Relaxed structures: Fm-3m Cs2SnCl6(110) on Pm-3m BaSnO3(110)

1 cell of Cs2SnCl6(110) on 3 of BaSnO3(110), with [1-10] along [1-11]; the film is strained by −1.8% and −1.8% in the plane and +1.5% along its normal. The learned potential PET-MAD placed the film on the substrate, for up to three pairs of terminations. DFT then relaxed up to 6 Å on each side of the interface, with the rest of the substrate held and the rest of the film rigid, and the same atoms of each slab alone.

The interface (21 Ba, 30 Cl, 10 Cs, 63 O and 26 Sn atoms), relaxed in r2SCAN+rVV10:
150
Lattice="4.1233 5.8312 0 -8.2465 5.8312 0 0 0 53.76" pbc="T T F"
O -6.184 4.471 7.125
O -2.061 4.47 7.125
O 2.063 4.471 7.125
Ba -4.122 5.684 8.133
Ba 0.001 5.684 8.133
Ba -4.122 11.515 8.133
O 0.001 2.621 8.277
O -4.122 8.452 8.277
O 0.001 8.452 8.277
Sn -2.06 2.974 8.374
Sn 2.063 2.974 8.374
Sn -2.06 8.805 8.374
O -6.185 7.136 9.572
O -2.061 7.136 9.572
O 2.062 7.136 9.572
O -2.065 4.23 9.945
O 2.058 4.23 9.945
O -2.065 10.061 9.945
O -0.001 0.017 11.204
Sn -6.185 5.826 11.208
O -4.124 5.848 11.204
Sn -2.062 5.826 11.208
O -0.001 5.848 11.204
Sn 2.061 5.826 11.208
Ba -0.002 2.889 11.255
Ba -4.126 8.72 11.255
Ba -0.003 8.72 11.255
O -2.062 1.458 12.677
O -6.185 4.373 12.677
O -2.062 4.373 12.677
O 2.062 4.373 12.677
O -6.185 7.289 12.677
O -2.062 7.289 12.677
Ba 0 0 14.135
O -4.123 2.916 14.135
Sn -2.062 2.916 14.135
O 0 2.916 14.135
Sn 2.062 2.916 14.135
Ba -4.123 5.831 14.135
Ba 0 5.831 14.135
O -4.123 8.747 14.135
Sn -2.062 8.747 14.135
O -2.062 1.458 15.593
O -6.185 4.373 15.593
O -2.062 4.373 15.593
O 2.062 4.373 15.593
O -6.185 7.289 15.593
O -2.062 7.289 15.593
O 0 0 17.05
Ba -4.123 2.916 17.05
Ba 0 2.916 17.05
Sn -6.185 5.831 17.05
O -4.123 5.831 17.05
Sn -2.062 5.831 17.05
O 0 5.831 17.05
Sn 2.062 5.831 17.05
Ba -4.123 8.747 17.05
O -2.062 1.458 18.508
O -6.185 4.373 18.508
O -2.062 4.373 18.508
O 2.062 4.373 18.508
O -6.185 7.289 18.508
O -2.062 7.289 18.508
Ba 0 0 19.966
O -4.123 2.916 19.966
Sn -2.062 2.916 19.966
O 0 2.916 19.966
Sn 2.062 2.916 19.966
Ba -4.123 5.831 19.966
Ba 0 5.831 19.966
O -4.123 8.747 19.966
Sn -2.062 8.747 19.966
O -2.062 1.458 21.424
O -6.185 4.373 21.424
O -2.062 4.373 21.424
O 2.062 4.373 21.424
O -6.185 7.289 21.424
O -2.062 7.289 21.424
Ba -0.004 8.719 22.844
O 0.01 0.018 22.898
Ba 0 2.889 22.866
Sn -6.179 5.844 22.894
Sn -2.071 5.833 22.887
O -0.014 5.841 22.902
Sn 2.059 5.817 22.895
O -4.124 5.852 22.864
Ba -4.123 8.732 22.866
O 2.061 4.202 24.109
O -2.12 4.307 24.24
O -2.013 10.119 24.192
O -6.146 7.169 24.53
O -2.113 7.183 24.48
O 2.068 7.156 24.476
O -0.027 2.711 25.738
Sn -2.092 2.942 25.719
Sn -2.043 8.815 25.718
Sn 2.058 3.013 25.759
O -0.009 8.385 25.785
O -4.1 8.598 25.787
Ba -0.072 5.663 25.945
Ba -4.122 5.764 25.938
Ba -4.077 11.554 25.92
O 2.004 4.64 26.83
O -6.033 4.399 27.036
O -2.137 4.256 27.157
Cl -6.235 7.563 28.148
Cl -4.226 10.855 29.007
Cs -1.525 2.207 29.697
Cs -5.222 4.502 29.887
Cl 0.818 4.64 30.043
Cl -3.45 7.65 30.006
Sn -5.418 9.109 30.151
Cl -6.595 7.466 31.509
Cl -0.285 7.538 31.983
Cl -2.421 4.563 32.056
Cl -4.59 10.193 32.16
Cl -1.453 1.692 33.733
Cl -5.438 4.491 33.741
Sn -3.443 3.091 33.767
Cs 0.672 4.529 33.791
Cs -3.472 7.443 33.792
Cl -2.454 4.498 35.508
Cl -0.32 7.511 35.508
Cl -6.507 7.513 35.713
Cl -4.513 10.326 35.713
Cs -1.402 1.642 37.456
Cs -5.497 4.536 37.456
Cl 0.743 4.504 37.455
Cl -3.516 7.502 37.457
Sn -5.51 8.919 37.456
Cl -6.505 7.511 39.199
Cl -4.515 10.329 39.198
Cl -2.451 4.495 39.404
Cl -0.322 7.513 39.403
Cl -1.453 1.674 41.148
Sn -3.448 3.089 41.139
Cl -5.445 4.502 41.15
Cs 0.709 4.524 41.16
Cs -3.479 7.486 41.162
Cl -2.457 4.489 42.899
Cl -0.316 7.518 42.899
Cl -6.496 7.522 43.124
Cl -4.521 10.31 43.122
Cs -1.339 1.597 44.802
Cl 0.733 4.505 44.847
Cs -5.552 4.577 44.816
Cl -3.506 7.498 44.852
Sn -5.51 8.917 44.918
Cl -6.522 7.489 46.585
Cl -4.503 10.35 46.584

The strained slab of Fm-3m Cs2SnCl6(110) alone (30 Cl, 10 Cs and 5 Sn atoms), relaxed in r2SCAN+rVV10:
45
Lattice="4.1233 5.8312 0 -8.2465 5.8312 0 0 0 32" pbc="T T F"
Cl -6.558 7.491 6.886
Cl -4.525 10.366 6.886
Sn -5.539 8.927 8.544
Cl 0.701 4.515 8.632
Cl -3.533 7.508 8.626
Cs -1.367 1.604 8.675
Cs -5.586 4.588 8.664
Cl -6.525 7.53 10.348
Cl -4.551 10.321 10.348
Cl -2.486 4.5 10.562
Cl -0.348 7.523 10.563
Cl -1.481 1.685 12.311
Sn -3.478 3.097 12.316
Cl -5.475 4.507 12.31
Cs 0.683 4.529 12.297
Cs -3.515 7.495 12.296
Cl -2.483 4.506 14.052
Cl -0.35 7.519 14.053
Cl -6.536 7.521 14.258
Cl -4.543 10.335 14.258
Cs -1.431 1.65 16
Cs -5.526 4.544 16.001
Cl 0.713 4.512 15.999
Cl -3.545 7.511 16.001
Sn -5.539 8.927 16.001
Cl -6.535 7.519 17.743
Cl -4.545 10.337 17.742
Cl -2.481 4.503 17.948
Cl -0.351 7.521 17.948
Cl -1.483 1.682 19.693
Sn -3.478 3.097 19.684
Cl -5.474 4.511 19.694
Cs 0.679 4.532 19.705
Cs -3.508 7.494 19.707
Cl -2.487 4.497 21.444
Cl -0.345 7.526 21.444
Cl -6.526 7.53 21.668
Cl -4.55 10.318 21.667
Cs -1.369 1.606 23.347
Cl 0.704 4.513 23.391
Cs -5.581 4.585 23.36
Cl -3.536 7.506 23.396
Sn -5.54 8.925 23.462
Cl -6.552 7.497 25.129
Cl -4.533 10.358 25.128
